Relaxed structures from a DFT study of the aqueous cleavage of the Si-O bond of Si(OSiH3)(OH)2-OSiH3 (a cluster model of SiO2) by water (helped by NH3); 3 further explicit waters

They can include metastable forms and fragments. Learned potentials proposed many of the starting structures.

The reactants' complex (19 H, 1 N, 8 O and 3 Si atoms, singlet), relaxed in B3LYP-D4 in a continuum of water:
31
pbc="F F F"
O -1.287 -1.308 -0.704
Si 0.259 -0.761 -0.573
O 0.686 -0.377 0.91
O 1.165 -1.976 -1.209
Si 2.497 -2.295 -2.114
O 0.454 0.536 -1.577
Si -0.154 1.268 -2.914
O 0.473 2.181 1.548
N -1.147 -0.735 2.808
O -2.013 2.626 0.544
O 3.097 -1.085 1.818
O -3.028 0.141 0.835
H -1.978 -0.815 -0.198
H 3.585 -1.437 1.06
H 3.724 -2.124 -1.294
H 2.564 -1.379 -3.281
H 2.415 -3.696 -2.587
H -1.281 2.159 -2.537
H 0.921 2.08 -3.531
H -0.64 0.264 -3.894
H 0.622 1.224 1.281
H 1.175 2.683 1.11
H -0.348 -0.64 2.094
H -1.222 -1.699 3.145
H -0.992 -0.111 3.606
H -2.739 1.084 0.705
H -1.082 2.516 0.875
H -1.923 2.844 -0.396
H 2.204 -0.83 1.449
H -3.987 0.127 0.703
H -2.021 -0.465 2.317

The products' complex (19 H, 1 N, 8 O and 3 Si atoms, singlet), relaxed in B3LYP-D4 in a continuum of water:
31
pbc="F F F"
O -0.757 1.618 0.682
Si 0.516 0.936 1.473
O 1.6 2.103 1.805
O 0.002 0.34 2.907
Si -0.283 -1.081 3.691
O -0.442 -1.71 -0.746
Si -0.4 -3.322 -0.634
O 0.153 2.506 -1.752
N 0.028 -0.154 -2.865
O 1.198 -0.241 0.582
O 2.467 3.331 -0.456
O -2.5 -0.225 -0.1
H -1.491 0.988 0.418
H 1.986 2.578 1.022
H -1.128 -0.787 4.871
H -0.987 -2.029 2.793
H 0.997 -1.686 4.134
H 0.661 -3.792 0.308
H -0.124 -3.977 -1.949
H -1.692 -3.887 -0.137
H -0.39 3.191 -2.171
H -0.295 2.292 -0.897
H -0.164 -0.819 -2.044
H 0.92 -0.396 -3.307
H -0.716 -0.239 -3.564
H 0.07 0.83 -2.525
H 0.573 -0.855 0.06
H 1.713 3.095 -1.047
H 3.241 2.898 -0.846
H -1.777 -0.883 -0.344
H -2.98 -0.625 0.64

An intermediate (19 H, 1 N, 8 O and 3 Si atoms, singlet), relaxed in B3LYP-D4 in a continuum of water:
31
pbc="F F F"
O -1.553 0.58 0.31
Si -0.91 -0.563 -0.764
O 0.766 -0.83 -0.864
O -0.807 0.684 -1.974
Si 0.211 1.157 -3.146
O -0.998 -1.805 0.538
Si -1.776 -3.238 0.64
O 0.395 -0.986 2.731
N 1.551 1.501 1.995
O -1.956 -1.506 -1.689
O 2.957 0.71 -0.336
O -0.492 3.024 0.693
H -1.76 0.202 1.177
H 1.04 -1.577 -0.313
H -0.499 2.112 -4.038
H 0.688 0.02 -3.982
H 1.412 1.855 -2.608
H -1.452 -3.826 1.969
H -3.254 -3.1 0.557
H -1.338 -4.205 -0.401
H -0.24 -0.935 3.46
H -0.128 -1.317 1.956
H 1.096 0.619 2.325
H 0.827 2.155 1.626
H 2.065 1.94 2.765
H 2.2 1.271 1.211
H -2.166 -1.106 -2.544
H 3.042 1.429 -0.981
H 2.16 0.201 -0.628
H -0.928 2.164 0.46
H -0.154 3.372 -0.145
